Relaxed surfaces of K2N2O5 (Pmn21)

Miller indices refer to the conventional cell with roughly a = 5.5 Å, b = 6.4 Å, c = 8.6 Å. A slab's termination, or an adsorbate's site, needn't be the most stable one. Unless it was free, the lattice is the bulk crystal's, which may come from another functional.

A (120) slab (16 K, 16 N and 40 O atoms), relaxed in r2SCAN:
72
Lattice="8.7328 0 0 0 12.6527 0 0 0 25.4399" pbc="T T F"
O 1.572 0.418 7.766
O 2.677 6.604 7.932
K 0.648 4.799 8.165
K 3.423 11.046 8.171
N 2.259 1.331 8.286
O 5.922 9.705 8.334
O 3.487 1.189 8.444
N 1.958 7.491 8.446
O 7.06 3.266 8.539
O 1.69 2.387 8.678
O 2.554 8.562 8.75
N 6.548 10.67 8.825
O 7.791 10.657 8.909
N 6.322 4.104 9.09
K 5.077 7.277 9.241
O 5.905 11.68 9.232
O 6.853 5.243 9.28
K 8.051 0.867 9.369
K 3.684 3.073 10.636
O 2.442 11.432 10.639
O 1.634 5.009 10.661
K 0.643 9.317 10.665
N 1.822 12.476 10.979
N 2.258 5.989 11.134
O 3.508 5.998 11.133
O 6.057 1.625 11.236
O 6.881 8.008 11.166
O 2.518 0.699 11.542
O 7.897 2.707 11.627
O 1.621 6.95 11.626
N 6.259 9.02 11.586
N 6.647 2.628 11.698
K 7.895 5.582 11.932
K 5.043 11.863 11.912
O 6.973 9.922 12.083
O 5.989 3.565 12.203
O 1.623 9.76 13.237
O 2.607 3.403 13.356
K 0.676 1.462 13.528
K 3.529 7.742 13.508
N 2.281 10.697 13.742
O 5.987 6.375 13.814
O 3.531 10.618 13.813
N 1.892 4.305 13.854
O 6.885 12.626 13.898
O 1.69 11.7 14.204
O 2.515 5.317 14.274
N 6.624 7.336 14.306
O 7.875 7.326 14.307
N 6.188 0.849 14.461
O 6.808 1.893 14.801
K 5.01 4.008 14.775
O 6 8.316 14.779
K 8.051 10.252 14.804
K 3.685 12.457 16.071
O 1.539 1.645 16.207
K 0.71 6.048 16.199
O 2.487 8.082 16.16
N 1.955 9.221 16.35
O 3.424 2.668 16.531
N 2.182 2.655 16.614
O 6.921 4.763 16.69
O 6.057 10.937 16.762
O 2.694 10.059 16.901
N 6.324 5.834 16.993
O 7.854 12.136 16.996
O 1.556 3.62 17.106
N 6.625 11.994 17.154
K 7.789 2.279 17.269
K 5.015 8.526 17.275
O 7.043 6.721 17.508
O 5.939 0.254 17.674

A (011) slab (12 K, 12 N and 30 O atoms), relaxed in r2SCAN with the first 18 atoms held:
54
Lattice="5.4663 0 0 0 10.8088 0 0 0 29.7614" pbc="T T F"
O 1.084 1.435 12.926
O 4.382 1.435 12.926
K 2.733 9.958 13.094
N 0 0.913 13.276
O 1.649 7.414 13.714
O 3.817 7.414 13.714
K 2.733 3.371 13.976
O 0 10.667 13.951
N 2.733 6.921 14.104
O 2.733 5.957 14.903
N 0 3.145 15.694
K 0 6.556 15.84
O 1.061 2.564 16.035
O 4.405 2.564 16.035
N 2.733 9.054 16.386
K 0 10.76 16.697
O 1.672 8.553 16.835
O 3.795 8.553 16.835
O 1.087 8.524 7.791
O 4.38 8.524 7.791
N 0 8.013 8.132
K 2.733 6.269 8.398
O 1.648 3.724 8.562
O 3.818 3.724 8.562
O 0 6.952 8.819
N 2.733 3.198 8.89
K 2.733 10.38 8.898
O 2.733 2.138 9.578
N 0 10.146 10.517
K 0 2.794 10.632
O 1.061 9.575 10.875
O 4.405 9.575 10.875
N 2.733 5.297 11.222
K 0 6.995 11.619
O 1.671 4.795 11.665
O 3.796 4.795 11.665
O 1.085 5.191 18.029
O 4.382 5.191 18.029
K 2.733 2.913 18.276
N 0 4.674 18.387
O 1.648 0.364 18.842
O 3.818 0.364 18.842
O 0 3.627 19.074
K 2.733 7.119 19.196
N 2.733 10.678 19.236
O 2.733 9.715 20.029
N 0 6.968 20.875
K 0 10.375 20.991
O 1.062 6.354 21.144
O 4.404 6.354 21.144
O 1.667 1.631 21.741
O 3.799 1.631 21.741
N 2.733 2.294 21.731
K 0 3.819 21.803

A (010) slab (8 K, 8 N and 20 O atoms), relaxed in r2SCAN with the first 11 atoms held:
36
Lattice="5.4663 0 0 0 8.7328 0 0 0 27.3827" pbc="T T F"
K 2.733 3.68 11.978
K 0 8.047 12.161
O 1.061 1.815 13.166
O 4.405 1.815 13.166
N 0 2.486 13.233
O 1.649 7.102 14.149
O 3.817 7.102 14.149
N 2.733 6.473 14.174
O 2.733 5.223 14.251
K 2.733 0.789 15.147
K 0 5.155 15.361
N 2.733 6.474 7.898
O 1.648 7.105 7.855
O 3.818 7.105 7.855
O 2.733 5.227 8.015
K 2.733 0.562 9.037
K 0 5.253 8.953
O 0 0.845 9.913
N 0 2.102 9.92
O 1.086 2.725 9.91
O 4.381 2.725 9.91
N 2.733 6.844 10.938
O 1.671 6.182 11.049
O 3.795 6.182 11.049
O 0 0.863 16.205
N 0 2.116 16.265
O 1.084 2.742 16.281
O 4.382 2.742 16.281
O 1.672 6.12 17.449
O 3.795 6.12 17.449
N 2.733 6.787 17.357
K 2.733 3.541 18.383
K 0 8.064 18.439
O 1.063 1.681 19.346
O 4.403 1.681 19.346
N 0 2.353 19.311

A (101) slab (12 K, 12 N and 30 O atoms), relaxed in r2SCAN with the first 18 atoms held:
54
Lattice="6.3694 0 0 0 10.3025 0 0 0 27.9262" pbc="T T F"
K 3.078 2.383 12.413
K 3.292 7.534 12.413
O 2.08 5.01 12.778
O 4.289 10.161 12.778
O 1.097 0.626 13.286
O 5.273 5.777 13.286
N 5.205 4.646 13.83
N 1.164 9.797 13.83
N 2.105 4.967 14.031
N 4.264 10.118 14.031
O 2.08 3.859 14.617
O 4.289 9.01 14.617
O 4.188 0.875 14.694
O 2.182 6.026 14.694
O 5.273 4.651 15.085
O 1.097 9.802 15.085
K 0.092 2.183 15.513
K 6.278 7.334 15.513
K 3.039 0.203 8.081
K 3.33 5.354 8.081
O 4.362 2.721 8.157
O 2.008 7.872 8.157
O 1.308 3.668 8.653
O 5.062 8.819 8.653
N 1.384 2.493 9.077
N 4.985 7.644 9.077
N 4.337 2.688 9.405
N 2.033 7.839 9.405
O 4.319 1.588 10.008
O 2.05 6.739 10.008
O 4.293 3.754 10.068
O 2.076 8.905 10.068
O 1.08 2.334 10.292
O 5.29 7.486 10.292
K 0.125 5.048 10.927
K 6.244 10.199 10.927
K 3.259 4.631 17.077
K 3.11 9.782 17.077
O 2.088 2.074 17.384
O 4.281 7.225 17.384
O 5.204 2.833 17.882
O 1.165 7.984 17.882
N 5.314 1.737 18.502
N 1.055 6.888 18.502
N 2.106 2.085 18.647
N 4.264 7.237 18.647
O 2.158 1.006 19.269
O 2.086 3.178 19.251
O 4.211 6.157 19.269
O 4.284 8.329 19.251
O 5.464 1.832 19.739
O 0.906 6.983 19.739
K 6.22 4.5 19.91
K 0.149 9.652 19.91
